Relaxed surfaces of V4Ni2O9 (P-1)

Miller indices refer to the conventional cell with roughly a = 5.0 Å, b = 5.0 Å, c = 13.8 Å, alpha = 90.0°, beta = 90.0°, gamma = 120.0°. A slab's termination, or an adsorbate's site, needn't be the most stable one. Unless it was free, the lattice is the bulk crystal's, which may come from another functional.

A (001) slab (4 Ni, 18 O and 8 V atoms, net moment 4 μB), relaxed in r2SCAN with the first 10 atoms held:
30
Lattice="4.9129 0 0 -2.4564 4.2606 0 0 0 28.0051" pbc="T T F"
Ni 2.645 1.403 11.868
O -0.548 1.331 12.846
O 1.847 2.902 12.875
O -0.704 4.188 12.883
V 0.191 2.803 13.69
V -2.273 4.238 14.117
O 0.963 1.486 15.13
O -1.338 2.795 15.136
O 0.972 4.13 15.154
V 2.66 1.388 16.101
Ni -2.299 4.238 7.74
O -0.522 4.207 8.243
O -0.67 1.503 8.297
O 1.734 2.734 8.316
V 2.612 1.349 9.132
V 0.176 2.812 9.528
O 3.367 0.025 10.442
O -1.412 2.704 10.442
O 1.117 1.449 10.457
Ni -2.271 4.239 11.396
V 0.188 2.805 16.497
O 1.874 0.058 17.453
O -0.722 1.38 17.46
O 1.885 2.716 17.456
V -2.263 4.223 18.564
V 2.645 1.385 18.859
O 3.537 0.033 19.701
O 1.035 1.286 19.711
O -1.544 2.83 19.708
Ni 0.193 2.804 20.291
